Relaxed surfaces of CuHg2AlTe4 (I-42m)

Miller indices refer to the conventional cell with roughly a = 6.3 Å, c = 12.5 Å. A slab's termination, or an adsorbate's site, needn't be the most stable one. Unless it was free, the lattice is the bulk crystal's, which may come from another functional.

A (001) slab (2 Al, 2 Cu, 4 Hg and 8 Te atoms), relaxed in r2SCAN:
16
Lattice="6.2675 0 0 0 6.2675 0 0 0 26.9603" pbc="T T F"
Hg 0 3.134 8.494
Te 4.392 1.325 8.803
Te 1.875 4.942 8.803
Cu 0 0 10.192
Al 3.134 3.134 10.349
Te 1.455 1.595 11.722
Te 4.813 4.673 11.722
Hg 3.134 0 13.313
Hg 0 3.134 13.647
Te 4.588 1.539 15.238
Te 1.679 4.728 15.238
Al 0 0 16.612
Cu 3.134 3.134 16.769
Te 1.258 1.809 18.157
Te 5.009 4.459 18.157
Hg 3.134 0 18.467

A (001) slab (2 Al, 2 Cu, 4 Hg and 8 Te atoms), relaxed in r2SCAN with the first 8 atoms held:
16
Lattice="6.2675 0 0 0 6.2675 0 0 0 25.5492" pbc="T T F"
Hg 3.134 0 10.305
Hg 0 3.134 10.305
Te 4.679 1.589 12.069
Te 1.589 4.679 12.069
Al 0 0 13.48
Cu 3.134 3.134 13.48
Te 1.589 1.589 14.891
Te 4.679 4.679 14.891
Al 3.134 3.134 6.483
Cu 0 0 8.161
Te 1.698 1.698 8.51
Te 4.569 4.569 8.51
Hg 3.134 0 16.702
Hg 0 3.134 16.702
Te 5.284 0.983 18.406
Te 0.983 5.284 18.406

A (101) slab (6 Al, 6 Cu, 12 Hg and 24 Te atoms), relaxed in r2SCAN:
48
Lattice="6.2675 0 0 0 14.1626 0 0 0 31.1211" pbc="T T F"
Te 1.02 5.036 7.599
Te 4.461 12.046 7.725
Cu 0.011 13.528 8.383
Te 1.911 0.749 9.038
Hg 3.003 4.012 8.974
Te 4.683 7.644 9.023
Hg 5.941 10.112 9.078
Al 0.045 5.761 9.889
Al 3.189 12.784 9.905
Te 4.839 3.724 10.886
Te 1.648 10.82 10.86
Hg 0.158 1.249 11.156
Hg 3.264 8.486 11.286
Te 1.647 6.262 11.96
Te 4.767 13.304 11.993
Cu 3.16 4.292 12.789
Cu 0.038 11.379 12.825
Te 1.556 2.36 13.444
Te 4.746 9.432 13.53
Hg 3.14 0.121 14.11
Hg 0.012 7.114 14.1
Te 4.678 4.895 14.805
Te 1.585 11.998 14.804
Al 0.017 2.918 15.542
Al 3.15 10.005 15.579
Te 4.719 0.925 16.317
Te 1.544 8.028 16.316
Hg 3.145 5.809 17.022
Hg 0.006 12.802 17.011
Te 1.613 3.491 17.591
Te 4.689 10.563 17.677
Cu 3.172 1.544 18.296
Cu 0.027 8.631 18.332
Te 1.633 13.781 19.128
Te 4.781 6.661 19.161
Hg 0.13 4.437 19.835
Hg 3.292 11.674 19.965
Te 1.705 9.199 20.235
Te 4.782 2.103 20.261
Al 0.055 0.14 21.216
Al 3.178 7.162 21.232
Hg 2.807 2.811 22.043
Te 1.549 5.279 22.098
Hg 6.137 8.911 22.147
Te 5.045 12.174 22.083
Cu 3.145 13.557 22.739
Te 1.327 0.877 23.396
Te 4.154 7.887 23.522

A (110) slab (3 Al, 3 Cu, 6 Hg and 12 Te atoms), relaxed in r2SCAN with the first 8 atoms held:
24
Lattice="7.7437 0 0 -2.671 7.2685 0 0 0 25.3705" pbc="T T F"
Hg 3.872 0 11.593
Te 3.694 2.827 11.562
Hg -1.336 3.634 11.593
Te -1.514 6.461 11.624
Cu 0 0 13.809
Te 0.093 2.599 13.809
Al 2.536 3.634 13.809
Te 2.665 6.284 13.809
Te 3.523 2.945 6.916
Te -1.534 6.475 7.154
Hg 3.636 0.386 7.771
Hg 5.964 3.722 7.771
Cu 2.657 3.55 9.26
Te 0.178 2.651 9.385
Te 2.646 6.187 9.385
Al -2.662 7.262 9.362
Te -1.437 6.407 15.917
Te 3.739 2.795 16
Hg -1.253 3.557 16.159
Hg 1.302 7.218 16.159
Al 7.399 0.241 17.648
Cu 2.172 3.888 17.664
Te 0.071 2.655 18.486
Te 2.605 6.286 18.486

A (102) slab (5 Al, 5 Cu, 10 Hg and 20 Te atoms), relaxed in r2SCAN:
40
Lattice="6.2675 0 0 0 17.8445 0 0 0 23.4605" pbc="T T F"
Te 1.68 13.196 6.855
Te 1.694 4.245 7.078
Te 1.454 0.105 7.201
Te 1.37 9.048 7.195
Hg 2.736 6.755 7.819
Cu 2.724 11.11 7.792
Hg 2.787 15.522 7.755
Al 2.803 2.102 8.008
Hg 0.292 13.37 9.244
Te 4.788 11.087 9.283
Hg 0.08 4.475 9.45
Te 4.862 2.042 9.541
Al 0.075 8.967 9.462
Cu 0.195 17.79 9.471
Te 4.885 15.725 9.595
Te 4.788 6.807 9.685
Te 1.657 8.833 11.617
Hg 3.178 11.24 11.564
Te 1.634 17.711 11.649
Cu 3.18 6.721 11.73
Al 3.323 15.643 11.73
Te 1.657 4.609 11.844
Te 1.634 13.575 11.811
Hg 3.178 2.202 11.897
Te 4.788 6.635 13.776
Te 4.862 11.4 13.919
Te 4.885 15.562 13.866
Al 0.075 4.475 13.998
Hg 0.08 8.966 14.011
Cu 0.195 13.496 13.99
Hg 0.292 0.071 14.216
Te 4.788 2.354 14.178
Al 2.803 11.339 15.453
Hg 2.736 6.687 15.641
Cu 2.724 2.331 15.669
Hg 2.787 15.764 15.705
Te 1.37 4.393 16.266
Te 1.454 13.336 16.26
Te 1.694 9.196 16.382
Te 1.68 0.245 16.605
